Relaxed structures: Fm-3m Na2S(110) on Fm-3m Na2Se(110)

1 cell of Na2S(110) on 1 of Na2Se(110), with [1-10] along [1-10]; the film is strained by +4.0% and +4.0% in the plane and −2.3% along its normal. The learned potential PET-MAD placed the film on the substrate, for up to three pairs of terminations. DFT then relaxed up to 6 Å on each side of the interface, with the rest of the substrate held and the rest of the film rigid, and the same atoms of each slab alone.

The interface (32 Na, 8 S and 8 Se atoms), relaxed in r2SCAN+rVV10:
48
Lattice="4.7628 0 0 0 6.7356 0 0 0 48" pbc="T T F"
Na 0.004 1.824 6.79
Se 2.386 3.365 6.797
Na 0.005 4.904 6.797
Se 4.762 0.001 9.037
Na 2.381 1.697 9.125
Na 2.379 5.037 9.122
Na 0 1.684 11.487
Se 2.381 3.368 11.487
Na 0 5.052 11.487
Se 0 0 13.868
Na 2.381 1.684 13.868
Na 2.381 5.052 13.868
Na 0 1.684 16.25
Se 2.381 3.368 16.25
Na 0 5.052 16.25
Se 0 0 18.631
Na 2.381 1.684 18.631
Na 2.381 5.052 18.631
Na 0 1.686 20.995
Se 2.378 3.367 21.002
Na 4.762 5.045 20.992
Na 2.379 1.691 23.383
Na 2.378 5.032 23.381
Se 4.756 6.734 23.36
Na 0.008 1.727 25.673
S 2.388 3.362 25.652
Na 0.006 4.991 25.671
Na 2.385 1.638 27.878
Na 2.39 5.073 27.875
S 0.009 6.725 27.878
Na 0.006 1.694 30.101
S 2.387 3.356 30.101
Na 0.006 5.019 30.1
Na 2.388 1.651 32.338
Na 2.387 5.062 32.338
S 0.005 6.724 32.338
Na 0.006 1.694 34.576
S 2.387 3.356 34.576
Na 0.006 5.019 34.576
Na 2.388 1.651 36.813
Na 2.387 5.062 36.814
S 0.005 6.724 36.814
Na 0.006 1.694 39.032
Na 0.005 5.019 39.031
S 2.386 3.358 39.122
Na 2.39 1.478 41.21
Na 2.39 5.235 41.21
S 0.01 6.724 41.185

The strained slab of Fm-3m Na2S(110) alone (16 Na and 8 S atoms), relaxed in r2SCAN+rVV10:
24
Lattice="4.7628 0 0 0 6.7356 0 0 0 28.8" pbc="T T F"
Na 0.009 1.866 6.647
Na 0.01 4.846 6.649
S 2.391 3.355 6.674
S 0.005 6.726 8.737
Na 2.386 1.65 8.827
Na 2.389 5.063 8.825
Na 0.006 1.694 11.044
S 2.387 3.356 11.044
Na 0.006 5.019 11.044
Na 2.388 1.651 13.281
Na 2.387 5.062 13.282
S 0.005 6.724 13.282
Na 0.006 1.694 15.52
S 2.387 3.356 15.519
Na 0.006 5.019 15.519
Na 2.388 1.651 17.757
Na 2.387 5.062 17.757
S 0.005 6.724 17.757
Na 0.006 1.694 19.976
Na 0.005 5.019 19.974
S 2.386 3.358 20.065
S 0.01 6.724 22.128
Na 2.39 1.478 22.153
Na 2.39 5.235 22.153
